Relaxed crystal structures

HgIn4Te3 (P-3m1), relaxed in r2SCAN+rVV10:
{"group": "P-3m1", "cell": {"a": 4.384, "c": 16.552}, "sites": [["Hg", "1a", 0, 0, 0], ["In", "2c", 0, 0, 0.1647], ["Te", "2d", "1/3", "2/3", 0.2502], ["In", "2d", "1/3", "2/3", 0.6084], ["Te", "1b", 0, 0, 0.5]]}
